Relaxed point defects in Mo5Ti25N29 (P4)

Each is one defect in a periodic cell, named by the atoms that it adds and removes. Nearby atoms may have rearranged, and its site needn't be the most stable one. Unless it was free, the lattice is the bulk crystal's, which may come from another functional.

One N vacancy (Mo10N57Ti50), relaxed in r2SCAN:
117
Lattice="6.6997 6.6997 0 -6.6997 6.6997 0 0 0 12.7047" pbc="T T T"
N -1.349 2.756 0.004
Ti -3.362 3.364 0.01
N 1.356 3.982 -0.001
Mo -0.585 4.847 0.002
N -2.741 5.33 0.005
Mo 1.869 6.112 0.007
Mo -1.993 7.326 -0.001
N -1.352 9.452 0.002
Ti -3.376 9.984 0.003
N 1.353 10.671 0.003
Mo -6.692 6.699 1.976
Mo -0.007 6.7 1.991
Ti -1.317 9.26 2.049
N 0.691 2.043 2.148
Ti -1.322 2.563 2.061
Ti 1.307 4.11 2.064
Ti -2.571 5.4 2.067
Ti 4.131 5.37 2.061
N -4.637 6.032 2.142
N 4.645 7.37 2.146
Ti -4.083 8.021 2.104
Ti 2.563 8.009 2.066
N 0.679 8.754 2.149
N -3.346 10.045 2.103
N 3.348 10.048 2.114
Ti 1.309 10.839 2.075
N -0.679 11.344 2.15
N -0.684 4.644 2.154
N 2.043 6.012 2.155
N -2.052 7.375 2.165
N 0.001 0 4.202
N -1.339 2.673 4.218
Ti -3.349 3.348 4.236
N 1.34 4.023 4.214
N -2.675 5.359 4.215
N 4.025 5.362 4.222
N 0.001 6.697 4.212
N -4.028 8.04 4.23
N 2.673 8.036 4.215
N -1.34 9.375 4.212
Ti -3.347 10.044 4.211
N 1.338 10.725 4.22
Ti 0.676 2.026 4.275
Ti -0.679 4.677 4.293
Ti -4.676 6.022 4.269
Ti 2.021 6.017 4.291
Ti -2.023 7.378 4.287
Ti 4.68 7.377 4.289
Ti 0.674 8.722 4.288
Ti -0.678 11.379 4.298
N 0.667 2.009 6.359
Ti -1.342 2.676 6.352
N 3.35 3.349 6.351
Ti 1.347 4.014 6.353
N -0.671 4.687 6.359
Ti -2.682 5.354 6.351
Ti 4.019 5.35 6.354
N -4.689 6.03 6.358
N 2.012 6.029 6.356
Ti -6.698 6.699 6.356
Ti 0 6.7 6.366
N -2.013 7.371 6.359
N 4.688 7.368 6.359
Ti -4.027 8.046 6.352
Ti 2.683 8.044 6.351
N 0.668 8.71 6.358
Ti -1.348 9.383 6.353
N 3.349 10.048 6.35
Ti 1.343 10.72 6.355
N -0.671 11.387 6.36
Ti -0.67 4.688 8.438
Ti 2.014 6.028 8.432
Ti -2.016 7.37 8.441
Ti 4.691 7.37 8.44
Ti 0.667 8.708 8.441
Ti -0.672 11.394 8.433
N 0.001 0 8.494
Ti 0.667 2.009 8.456
N -1.342 2.679 8.486
Ti -3.349 3.348 8.459
N 1.341 4.019 8.492
N -2.681 5.356 8.492
N 4.019 5.358 8.483
Ti -4.689 6.028 8.461
N 0.001 6.698 8.487
N -4.023 8.04 8.48
N 2.68 8.04 8.491
N -1.343 9.38 8.492
Ti -3.35 10.044 8.486
N 1.339 10.719 8.484
N 0.672 2.01 10.549
N -2.015 7.366 10.54
N -0.671 11.384 10.55
Ti -1.34 2.644 10.637
N -3.351 3.352 10.587
Ti 1.328 4.045 10.628
N -0.673 4.686 10.555
Ti -2.645 5.39 10.633
Ti 4.054 5.352 10.629
N -4.682 6.033 10.555
N 2.01 6.022 10.55
Ti -6.688 6.705 10.647
Ti -0.006 6.701 10.616
N 4.685 7.365 10.552
Ti -4.041 8.03 10.601
Ti 2.635 8.024 10.628
N 0.666 8.712 10.551
Ti -1.334 9.328 10.64
N -3.35 10.043 10.598
Ti 1.33 10.752 10.617
Mo 0.656 1.892 12.702
N 3.962 5.341 12.702
Mo -4.788 6.1 12.699
Mo 4.864 7.319 12.699
N 2.747 8.062 12.703
Mo 0.596 8.564 12.697
Mo -0.612 11.55 12.7
